Relaxed point defects in Mo3P4O14 (P-1)

Each is one defect in a periodic cell, named by the atoms that it adds and removes. Nearby atoms may have rearranged, and its site needn't be the most stable one. Unless it was free, the lattice is the bulk crystal's, which may come from another functional.

One Mo vacancy (Mo11O56P16, net moment 6 μB), relaxed in r2SCAN+U:
83
Lattice="10.1097 -0.4126 0.207 2.6304 -6.7417 -7.7417 1.5931 -6.3486 -23.649" pbc="T T T"
P 5.489 -11.333 -29.032
O 9.599 -10.818 -28.185
O 4.488 -10.917 -28.001
Mo 7.933 -9.94 -27.427
Mo 12.968 -10.172 -27.304
O 7.483 -11.663 -26.559
O 12.177 -11.717 -26.205
P 5.27 -8.493 -25.719
O 9.009 -9.356 -25.583
O 3.931 -9.269 -25.642
O 10.932 -8.54 -24.268
O 5.795 -8.36 -24.302
Mo 8.225 -10.045 -23.446
Mo 13.279 -10.252 -23.344
O 3.127 -7.698 -22.827
O 8.102 -7.94 -22.639
O 5.293 -6.559 -22.011
O 10.371 -7.045 -21.854
P 4.014 -7.228 -21.617
P 8.981 -7.422 -21.468
O 8.221 -6.152 -20.866
O 3.135 -6.136 -20.876
O 4.272 -8.372 -20.69
O 8.967 -8.428 -20.335
Mo 3.48 -9.917 -19.591
O 11.96 -9.173 -18.894
O 6.85 -9.272 -18.71
O 5.597 -7.196 -18.285
O 10.682 -7.212 -18.277
O 9.648 -9.531 -17.906
P 10.959 -8.756 -17.863
O 4.509 -9.437 -17.72
P 5.863 -8.687 -17.728
P 4.838 -5.926 -17.685
P 9.804 -6.12 -17.536
O 3.447 -6.303 -17.299
O 8.524 -6.789 -17.142
O 5.716 -5.408 -16.513
O 11.484 -8.732 -16.432
O 6.314 -8.571 -16.298
O 10.69 -5.651 -16.325
Mo 7.194 -6.804 -15.574
Mo 12.201 -7.005 -15.504
O 3.64 -7.906 -14.882
O 8.023 -4.989 -14.851
O 2.886 -4.809 -14.884
O 8.586 -8.003 -14.606
O 5.833 -6.831 -14.033
O 10.927 -7.297 -13.855
P 4.523 -7.455 -13.667
O 4.809 -3.993 -13.569
P 9.505 -7.613 -13.484
P 3.45 -4.761 -13.47
O 9.887 -4.079 -13.51
P 8.548 -4.856 -13.434
O 3.691 -6.273 -12.992
O 8.855 -6.281 -12.812
O 7.556 -4.22 -12.489
O 2.552 -4.24 -12.408
Mo 5.884 -3.409 -11.725
O 5.38 -5.134 -10.929
O 10.184 -5.167 -10.55
O 6.002 -7.461 -10.434
O 11.164 -7.469 -10.253
P 5.351 -6.129 -9.762
P 10.333 -6.286 -9.578
O 3.929 -6.447 -9.391
O 9.023 -6.91 -9.212
O 6.27 -5.738 -8.641
O 11.216 -5.835 -8.363
Mo 7.661 -6.938 -7.671
Mo 2.655 -6.737 -7.741
Mo 11.168 -3.706 -7.648
O 8.542 -5.172 -6.946
O 3.371 -5.01 -6.814
P 8.993 -5.055 -5.516
O 10.347 -4.305 -5.525
O 5.208 -4.21 -5.339
O 2.042 -1.833 -4.953
O 6.844 -1.867 -4.575
O 9.673 -2.76 -3.095
O 4.669 -2.781 -3.015
P 8.775 -2.239 -2.033
